Relaxed point defects in Ge2CuGaP4 (I-42m)

Each is one defect in a periodic cell, named by the atoms that it adds and removes. Nearby atoms may have rearranged, and its site needn't be the most stable one. Unless it was free, the lattice is the bulk crystal's, which may come from another functional.

Cu in place of one Ge atom (Cu7Ga6Ge11P24, charge -2, atomic moments summing to 0.7 μB), relaxed in r2SCAN:
48
Lattice="2.6772 -8.0316 -5.4003 2.6772 8.0316 -5.4003 8.0316 -2.6772 5.4003" pbc="T T T"
Ge 5.352 -2.667 -8.097
Ge 7.986 0.035 -8.051
Cu 5.359 2.663 -8.105
P 6.74 -3.978 -6.709
P 3.973 -1.364 -6.715
P 9.322 -1.378 -6.714
P 6.711 1.431 -6.727
P 4.013 3.91 -6.732
Ga 5.323 -5.29 -5.352
Cu 2.694 -2.664 -5.404
Cu 8.032 -2.679 -5.398
Cu 13.374 -2.67 -5.397
Ga 10.733 -0.061 -5.375
Ga 5.413 0.023 -5.439
Cu 8.041 2.656 -5.389
Ga 5.298 5.332 -5.442
P 6.709 -6.737 -4.093
P 9.317 -3.995 -4.096
P 6.73 -1.381 -4.093
P 3.978 1.372 -4.121
P 9.346 1.368 -4.101
P 6.735 3.978 -4.124
P 3.971 6.746 -4.101
P 3.918 -4.006 -4.046
P 12.131 -1.331 -4.043
Ge 5.32 -2.714 -2.755
Ge 10.745 -2.66 -2.759
Ge 8.016 -5.372 -2.686
Ge 2.689 -0.005 -2.694
Ge 8.043 -0.012 -2.704
Ge 10.747 2.622 -2.657
Ge 5.353 2.679 -2.719
Ge 8.015 5.349 -2.702
P 9.41 -6.656 -1.277
P 6.643 -4.061 -1.3
P 4.067 -1.313 -1.303
P 9.433 -1.306 -1.304
P 1.307 1.31 -1.291
P 6.65 1.293 -1.314
P 9.42 4.063 -1.303
Ga 8.039 -2.684 -0.006
Cu 5.344 0.007 0.004
Cu 10.706 0.014 0.003
Ga 8.028 2.682 -0.005
P 9.411 -4.063 1.311
P 6.648 -1.299 1.296
P 9.406 1.293 1.299
Ge 8.024 0.003 2.714

Ga in place of one Cu atom (Cu5Ga7Ge12P24, charge +2), loosely relaxed in r2SCAN:
48
Lattice="2.6772 -8.0316 -5.4003 2.6772 8.0316 -5.4003 8.0316 -2.6772 5.4003" pbc="T T T"
Ge 5.304 -2.72 -8.061
P 6.743 -3.97 -6.693
P 3.966 -1.386 -6.689
P 9.307 -1.385 -6.7
P 6.739 1.381 -6.677
P 3.972 3.952 -6.698
Cu 2.677 -2.678 -5.393
Cu 8.025 -2.672 -5.395
Ga 5.352 -0.007 -5.383
Cu 2.678 2.674 -5.395
Ga 5.38 -5.325 -5.35
P 6.748 -6.738 -4.106
P 3.976 -3.955 -4.101
P 9.305 -3.977 -4.113
P 6.741 -1.377 -4.105
P 12.037 -1.334 -4.054
P 3.968 1.379 -4.108
P 9.32 1.381 -4.111
P 6.729 3.962 -4.106
P 4.017 6.669 -4.051
Ge 5.372 -7.989 -2.675
Ge 8.021 -5.35 -2.69
Ge 2.727 -5.333 -2.672
Ge 5.377 -2.675 -2.698
Ge 10.669 -2.722 -2.676
Ge 2.715 -0.046 -2.724
Ge 8.038 -0.009 -2.699
Ge 5.344 2.669 -2.697
P 1.35 1.345 -1.352
P 9.357 3.994 -1.353
P 9.42 -6.634 -1.298
P 6.648 -4.063 -1.297
P 4.088 -1.296 -1.296
P 9.426 -1.293 -1.296
P 6.65 1.29 -1.312
Ga 8.008 -8.003 -0.041
Cu 5.356 -5.348 0.004
Ga 2.71 -2.702 -0.044
Ga 8.033 -2.679 -0.013
Cu 5.358 0.011 -0.001
Ga 7.99 2.642 0.045
Ga 10.707 5.346 -0.003
P 9.413 -4.057 1.282
P 6.642 -1.303 1.272
P 9.406 1.273 1.291
Ge 8.071 -5.389 2.661
Ge 5.319 -2.647 2.666
Ge 7.978 0.014 2.674

Ge in place of one Cu atom (Cu5Ga6Ge13P24, charge +3), loosely relaxed in r2SCAN:
48
Lattice="2.6772 -8.0316 -5.4003 2.6772 8.0316 -5.4003 8.0316 -2.6772 5.4003" pbc="T T T"
Ge 5.277 -2.731 -8.053
P 6.74 -3.971 -6.703
P 3.963 -1.386 -6.682
P 9.285 -1.39 -6.705
P 6.741 1.382 -6.67
P 3.975 3.935 -6.698
Cu 2.675 -2.68 -5.393
Cu 8.014 -2.678 -5.397
Ga 5.35 -0.006 -5.375
Cu 2.678 2.672 -5.394
Ga 5.393 -5.306 -5.32
P 6.76 -6.732 -4.105
P 9.297 -3.977 -4.119
P 3.977 -3.941 -4.097
P 6.742 -1.376 -4.107
P 12.031 -1.336 -4.064
P 3.962 1.382 -4.104
P 9.318 1.385 -4.103
P 6.73 3.959 -4.099
P 4.014 6.664 -4.058
Ge 5.378 -7.965 -2.674
Ge 2.752 -5.327 -2.669
Ge 8.019 -5.341 -2.686
Ge 5.386 -2.67 -2.696
Ge 10.658 -2.745 -2.671
Ge 2.728 -0.066 -2.727
Ge 8.039 -0.013 -2.701
Ge 5.343 2.665 -2.697
P 9.352 3.987 -1.352
P 9.416 -6.627 -1.297
P 6.648 -4.059 -1.294
P 4.102 -1.292 -1.291
P 9.435 -1.289 -1.303
P 6.658 1.295 -1.318
P 1.359 1.351 -1.34
Ga 7.986 -7.991 -0.066
Ga 2.727 -2.714 -0.066
Cu 5.358 -5.345 0.004
Ga 8.041 -2.678 -0.02
Cu 5.366 0.021 -0.002
Ge 10.706 5.345 -0.009
Ga 7.981 2.629 0.067
P 9.418 -4.055 1.279
P 6.643 -1.302 1.263
P 9.403 1.254 1.296
Ge 8.099 -5.401 2.652
Ge 5.308 -2.623 2.655
Ge 7.951 0.015 2.674

Ge in place of one Cu atom (Cu5Ga6Ge13P24, charge +1), relaxed in r2SCAN:
48
Lattice="2.6772 -8.0316 -5.4003 2.6772 8.0316 -5.4003 8.0316 -2.6772 5.4003" pbc="T T T"
Ge 5.306 -2.712 -8.059
P 6.756 -3.965 -6.707
P 3.975 -1.374 -6.688
P 9.276 -1.368 -6.724
P 6.728 1.389 -6.694
P 3.977 3.912 -6.721
Cu 2.678 -2.678 -5.4
Cu 8.032 -2.666 -5.392
Ga 5.362 0.012 -5.379
Cu 2.68 2.675 -5.382
Ga 5.395 -5.318 -5.348
P 6.739 -6.735 -4.101
P 3.98 -3.963 -4.109
P 9.307 -3.974 -4.114
P 6.752 -1.363 -4.101
P 11.983 -1.332 -4.083
P 3.984 1.398 -4.094
P 9.318 1.408 -4.083
P 6.757 3.962 -4.075
P 4.021 6.604 -4.079
Ge 5.343 -7.98 -2.691
Ge 2.734 -5.361 -2.691
Ge 8.01 -5.345 -2.694
Ge 5.378 -2.673 -2.708
Ge 10.668 -2.727 -2.674
Ge 2.72 -0.059 -2.728
Ge 8.045 0.011 -2.689
Ge 5.373 2.682 -2.691
P 1.362 1.351 -1.352
P 9.33 3.95 -1.37
P 9.415 -6.63 -1.299
P 6.641 -4.058 -1.292
P 4.085 -1.308 -1.291
P 9.427 -1.285 -1.297
P 6.645 1.282 -1.298
Ga 7.959 -7.974 -0.064
Ga 2.733 -2.761 -0.062
Cu 5.355 -5.35 0.003
Ga 8.031 -2.677 -0.014
Cu 5.343 -0.001 0.005
Ge 10.696 5.33 -0.003
Ga 7.99 2.633 0.067
P 9.417 -4.052 1.278
P 6.648 -1.296 1.273
P 9.418 1.281 1.302
Ge 8.111 -5.382 2.7
Ge 5.33 -2.594 2.709
Ge 7.968 0.006 2.671

Ge in place of one Cu atom (Cu5Ga6Ge13P24, charge +2, atomic moments summing to 0.5 μB), relaxed in r2SCAN:
48
Lattice="2.6772 -8.0316 -5.4003 2.6772 8.0316 -5.4003 8.0316 -2.6772 5.4003" pbc="T T T"
Ge 5.291 -2.724 -8.056
P 6.747 -3.972 -6.704
P 3.968 -1.381 -6.686
P 9.278 -1.379 -6.716
P 6.735 1.388 -6.683
P 3.977 3.923 -6.708
Cu 2.677 -2.682 -5.396
Cu 8.022 -2.674 -5.394
Ga 5.357 0.002 -5.381
Cu 2.677 2.672 -5.389
Ga 5.391 -5.316 -5.335
P 6.748 -6.734 -4.102
P 3.979 -3.955 -4.101
P 9.302 -3.977 -4.115
P 6.746 -1.371 -4.105
P 12.011 -1.335 -4.074
P 3.973 1.388 -4.102
P 9.324 1.399 -4.094
P 6.747 3.968 -4.086
P 4.015 6.638 -4.066
Ge 5.361 -7.97 -2.675
Ge 2.744 -5.343 -2.673
Ge 8.015 -5.345 -2.688
Ge 5.381 -2.671 -2.7
Ge 10.662 -2.734 -2.673
Ge 2.725 -0.064 -2.73
Ge 8.041 0.001 -2.7
Ge 5.36 2.675 -2.699
P 9.342 3.966 -1.367
P 9.416 -6.631 -1.297
P 6.643 -4.06 -1.293
P 4.092 -1.299 -1.288
P 9.427 -1.287 -1.301
P 1.358 1.348 -1.35
P 6.654 1.293 -1.309
Ga 7.973 -7.986 -0.066
Ga 2.726 -2.735 -0.061
Cu 5.357 -5.346 0.006
Ga 8.035 -2.678 -0.015
Cu 5.355 0.014 0
Ge 10.699 5.334 -0.009
Ga 7.988 2.635 0.065
P 9.416 -4.055 1.278
P 6.644 -1.298 1.267
P 9.41 1.269 1.295
Ge 8.11 -5.393 2.683
Ge 5.32 -2.603 2.69
Ge 7.961 0.012 2.67

Ge in place of one Ga atom (Cu16Ga15Ge33P64, charge +1), relaxed in r2SCAN:
128
Lattice="10.7088 10.7088 0 -10.7088 10.7088 0 0 10.7088 10.8005" pbc="T T T"
Cu 0.002 5.35 0.001
Ga -2.682 8.024 0.005
Ga 2.674 8.032 0.001
Cu -5.355 10.708 0.001
Cu -0.004 10.705 0.001
Cu 5.354 10.703 0
Ga -2.677 13.383 0.004
Ga 2.68 13.385 0.004
Cu -5.355 16.061 0.001
Cu -0.003 16.059 0.001
Cu 5.354 16.056 0
Cu 0.002 21.413 0
P 1.304 4.055 1.299
P -1.289 6.646 1.295
P 4.066 6.649 1.293
P -4.054 9.413 1.296
P 1.298 9.413 1.296
P 6.658 9.411 1.3
P -6.645 12.005 1.297
P -1.29 12.001 1.296
P 4.066 11.999 1.294
P 9.422 12.001 1.29
P -4.054 14.769 1.297
P 1.3 14.766 1.296
P 6.655 14.765 1.295
P -1.291 17.358 1.298
P 4.066 17.352 1.291
P 1.303 20.119 1.292
Ge -2.68 5.36 2.697
Ge 2.678 5.362 2.702
Ge -5.352 8.027 2.693
Ge -0.004 8.035 2.7
Ge 5.349 8.038 2.703
Ge -8.013 10.685 2.694
Ge -2.675 10.709 2.702
Ge 2.677 10.712 2.7
Ge 8.021 10.735 2.696
Ge -5.352 13.388 2.704
Ge -0.002 13.387 2.701
Ge 5.349 13.392 2.696
Ge 10.683 13.402 2.696
Ge -2.674 16.063 2.705
Ge 2.684 16.06 2.696
Ge 0.024 18.728 2.695
P 1.377 6.74 4.104
P -1.388 9.324 4.107
P 3.961 9.324 4.107
P -3.974 12.09 4.104
P 1.375 12.089 4.104
P 6.721 12.094 4.107
P -6.746 14.678 4.104
P -1.39 14.674 4.107
P 3.966 14.677 4.104
P 9.315 14.688 4.108
P -3.975 17.449 4.104
P 1.384 17.434 4.105
P 6.73 17.443 4.102
P -1.392 20.028 4.112
P 3.978 20.026 4.106
P 1.382 22.801 4.107
Ga -0.001 5.361 5.399
Ga -5.347 10.706 5.4
Ga 0 10.707 5.4
Ga 5.346 10.705 5.401
Cu -2.679 13.383 5.404
Cu 2.677 13.382 5.398
Ga -5.354 16.061 5.404
Ga 0 16.053 5.399
Ga 5.353 16.061 5.395
Cu -8.032 18.736 5.404
Cu -2.673 18.741 5.408
Cu 2.674 18.742 5.395
Cu 8.03 18.736 5.397
Ge 0 21.419 5.399
Cu -2.675 24.088 5.396
Cu 2.672 24.089 5.404
P 1.388 9.325 6.694
P -1.376 12.09 6.696
P 3.974 12.09 6.696
P -3.968 14.678 6.696
P 1.388 14.674 6.692
P 6.744 14.678 6.695
P -6.731 17.442 6.697
P -1.383 17.431 6.695
P 3.975 17.448 6.697
P 9.332 17.448 6.696
P -3.979 20.026 6.695
P 1.39 20.028 6.688
P 6.747 20.033 6.693
P -1.382 22.801 6.693
P 3.986 22.803 6.692
P 1.392 25.398 6.692
Ge 0.003 8.036 8.101
Ge -2.678 10.713 8.1
Ge 2.674 10.709 8.1
Ge -5.351 13.391 8.105
Ge 0 13.388 8.101
Ge 5.351 13.389 8.097
Ge -8.03 16.068 8.105
Ge -2.685 16.059 8.106
Ge 2.672 16.063 8.096
Ge 8.03 16.071 8.099
Ge -5.358 18.735 8.107
Ge -0.025 18.728 8.106
Ge 5.359 18.746 8.099
Ge -2.697 21.395 8.107
Ge 2.686 21.444 8.104
Ge 0.025 24.11 8.106
P 1.288 12.001 9.504
P -1.3 14.767 9.505
P 4.054 14.77 9.503
P -4.068 17.352 9.509
P 1.289 17.358 9.502
P 6.641 17.357 9.507
P -6.655 20.122 9.504
P -1.304 20.12 9.507
P 4.049 20.121 9.499
P 9.409 20.123 9.503
P -4.065 22.714 9.503
P 1.286 22.708 9.51
P 6.641 22.708 9.506
P -1.304 25.473 9.501
P 4.053 25.474 9.504
P 1.287 28.063 9.505
Ga -2.681 13.385 10.795
Ga 2.676 13.383 10.795
Ga -8.027 18.732 10.793
Ga 8.033 18.741 10.797

Ga in place of one Ge atom (Cu16Ga17Ge31P64, charge -1), relaxed in r2SCAN:
128
Lattice="10.7088 10.7088 0 -10.7088 10.7088 0 0 10.7088 10.8005" pbc="T T T"
Ga 2.666 2.702 0.022
Cu 0.002 5.353 0
Ga -2.672 8.023 0.008
Cu -5.357 10.708 0.005
Cu 5.352 10.7 -0.001
Ga 8.039 13.354 0.018
Cu -5.354 16.056 -0.001
Cu 0 16.056 0
Cu 5.354 16.054 0.001
Ga 2.671 18.742 0.007
P 1.306 4.069 1.308
P -1.284 6.642 1.3
P 4.073 6.652 1.295
P -4.051 9.412 1.296
P 1.306 9.413 1.296
P 6.649 9.403 1.3
P -6.65 12.001 1.301
P -1.287 12.002 1.292
P 4.069 12.002 1.295
P 9.418 11.992 1.299
P -4.049 14.765 1.297
P 1.304 14.765 1.296
P 6.664 14.767 1.298
P -1.285 17.358 1.295
P 4.069 17.357 1.292
P 1.304 20.128 1.302
Ga -0.004 2.681 2.698
Ge 2.676 5.355 2.678
Ge -5.359 8.037 2.703
Ge 0.002 8.031 2.701
Ge 5.349 8.034 2.698
Ge -2.678 10.715 2.7
Ge 2.681 10.711 2.702
Ge 8.038 10.72 2.674
Ge -5.362 13.389 2.699
Ge -0.004 13.39 2.7
Ge 5.361 13.391 2.699
Ge -2.675 16.069 2.7
Ge 2.681 16.07 2.7
Ge 8.04 16.06 2.721
Ge -0.002 18.754 2.701
Ge 2.672 21.427 2.728
P 1.374 6.729 4.102
P -1.393 9.324 4.105
P 3.962 9.322 4.11
P -3.982 12.09 4.106
P 1.371 12.088 4.105
P 6.735 12.09 4.1
P -6.752 14.676 4.102
P -1.392 14.678 4.108
P 3.963 14.677 4.104
P 9.31 14.682 4.098
P -3.98 17.445 4.105
P 1.372 17.443 4.104
P 6.723 17.448 4.098
P -1.392 20.044 4.1
P 3.968 20.025 4.107
P 1.382 22.798 4.097
Ga -0.002 10.701 5.403
Ga 5.359 10.712 5.392
Cu -2.678 13.38 5.405
Cu 2.677 13.379 5.403
Cu 8.027 13.383 5.404
Ga 10.683 16.049 5.379
Ga -5.359 16.055 5.39
Ga 0.001 16.06 5.404
Ga 5.358 16.06 5.398
Cu -8.036 18.733 5.402
Cu -2.672 18.737 5.397
Cu 2.678 18.73 5.405
Cu 8.03 18.733 5.401
Ga 0.03 21.421 5.379
Ga 5.354 21.408 5.402
Cu 2.686 24.081 5.405
P 1.394 9.328 6.7
P -1.369 12.091 6.701
P 3.984 12.088 6.699
P -3.965 14.684 6.695
P 1.388 14.675 6.699
P 6.744 14.676 6.695
P -6.725 17.444 6.695
P -1.375 17.444 6.7
P 3.981 17.437 6.702
P 9.339 17.444 6.696
P -3.961 20.036 6.689
P 1.391 20.032 6.698
P 6.75 20.033 6.7
P -1.366 22.795 6.678
P 3.99 22.801 6.7
P 1.388 25.386 6.678
Ge -0.003 8.033 8.098
Ge -2.676 10.715 8.105
Ge 2.67 10.725 8.111
Ge -5.351 13.387 8.102
Ge 0.002 13.391 8.116
Ge 5.355 13.4 8.101
Ge -8.042 16.065 8.089
Ge -2.675 16.065 8.108
Ge 2.671 16.065 8.108
Ge 8.033 16.066 8.094
Ge -5.351 18.75 8.1
Ge 0.008 18.747 8.099
Ge 5.356 18.744 8.1
Ge -2.672 21.428 8.089
Ge 2.675 21.428 8.096
Ge 0.003 24.098 8.084
P 1.283 12.006 9.525
P -1.308 14.763 9.519
P 4.049 14.763 9.504
P -4.07 17.357 9.508
P 1.278 17.358 9.506
P 6.641 17.352 9.501
P -6.659 20.123 9.508
P -1.308 20.119 9.501
P 4.046 20.122 9.5
P 9.407 20.113 9.499
P -4.07 22.708 9.5
P 1.282 22.713 9.503
P 6.637 22.712 9.505
P -1.3 25.471 9.5
P 4.046 25.478 9.498
P 1.287 28.066 9.506
Ga 2.678 18.733 10.798
Ga 8.027 18.737 10.799
Cu -0.001 21.41 10.799
Ga -2.68 24.09 10.794
Ga 2.678 24.089 10.797
Cu -0.007 32.11 10.798
